Relaxed crystal structures

PbNiF6 (R-3), relaxed in r2SCAN+U:
{"group": "R-3", "cell": {"a": 5.113, "c": 14.224}, "sites": [["Ni", "3a", 0, 0, 0], ["Pb", "3b", 0, 0, 0.5], ["F", "18f", 0.3095, 0.3237, 0.0818]]}

Ag2NiF6 (I-4), relaxed in r2SCAN+U:
{"group": "I-4", "cell": {"a": 5.535, "c": 8.083}, "sites": [["Ni", "2a", 0, 0, 0], ["Ag", "2b", 0, 0, 0.5], ["Ag", "2c", 0, 0.5, 0.25], ["F", "8g", 0.3064, 0.1726, -0.0092], ["F", "4e", 0, 0, 0.2402]]}

Ag2NiF8 (P-1), relaxed in r2SCAN+U:
{"group": "P-1", "cell": {"a": 5.361, "b": 4.835, "c": 5.78, "alpha": 96.42, "beta": 84.17, "gamma": 87.74}, "sites": [["Ni", "1a", 0, 0, 0], ["Ag", "1e", 0.5, 0.5, 0], ["Ag", "1g", 0, 0.5, 0.5], ["F", "2i", 0.2029, 0.3113, -0.0966], ["F", "2i", -0.2839, 0.174, -0.1331], ["F", "2i", -0.1339, 0.193, 0.3089], ["F", "2i", 0.3267, 0.352, 0.3792]]}

AgNiF6 (P-1), relaxed in r2SCAN+U:
{"group": "P-1", "cell": {"a": 5.465, "b": 5.607, "c": 5.209, "alpha": 55.97, "beta": 54.14, "gamma": 51.91}, "sites": [["Ni", "1a", 0, 0, 0], ["Ag", "1h", 0.5, 0.5, 0.5], ["F", "2i", -0.2318, 0.0671, 0.3954], ["F", "2i", 0.3821, -0.2263, 0.0716], ["F", "2i", 0.0564, 0.3499, -0.1893]]}

BiNiF6 (R-3), relaxed in r2SCAN+U:
{"group": "R-3", "cell": {"a": 5.25, "c": 14.412}, "sites": [["Ni", "3a", 0, 0, 0], ["Bi", "3b", 0, 0, 0.5], ["F", "18f", 0.2937, 0.3146, 0.0798]]}

Ag3NiF6 (P-1), relaxed in r2SCAN+U:
{"group": "P-1", "cell": {"a": 5.47, "b": 5.612, "c": 5.685, "alpha": 118.44, "beta": 115.14, "gamma": 91.81}, "sites": [["Ag", "1a", 0, 0, 0], ["Ag", "2i", 0.2255, 0.7372, 0.487], ["Ni", "1e", 0.5, 0.5, 0], ["F", "2i", 0.1954, 0.6821, 0.9986], ["F", "2i", 0.2341, 0.2019, 0.5685], ["F", "2i", 0.3791, 0.282, 0.1469]]}
